Relaxed surfaces of Sr2F2CN2 (P-3m1)

Miller indices refer to the conventional cell with roughly a = 4.0 Å, c = 8.3 Å. A slab's termination, or an adsorbate's site, needn't be the most stable one. Unless it was free, the lattice is the bulk crystal's, which may come from another functional.

A (0001) slab (3 C, 6 F, 6 N and 6 Sr atoms), relaxed in r2SCAN+rVV10 with the first 9 atoms held:
21
Lattice="4.0105 0 0 -2.0052 3.4732 0 0 0 38.8136" pbc="T T F"
F 0 2.315 14.438
F 2.005 1.158 16.038
Sr 0 2.315 16.935
N 0 0 18.176
C 0 0 19.407
N 0 0 20.637
Sr 2.005 1.158 21.878
F 0 2.315 22.776
F 2.005 1.158 24.375
F 2.005 1.158 7.7
Sr 0 2.315 8.578
N 0 0 9.838
C 0 0 11.068
N 0 0 12.299
Sr 2.005 1.158 13.541
Sr 0 2.315 25.273
N 0 0 26.515
C 0 0 27.745
N 0 0 28.976
Sr 2.005 1.158 30.236
F 0 2.315 31.113
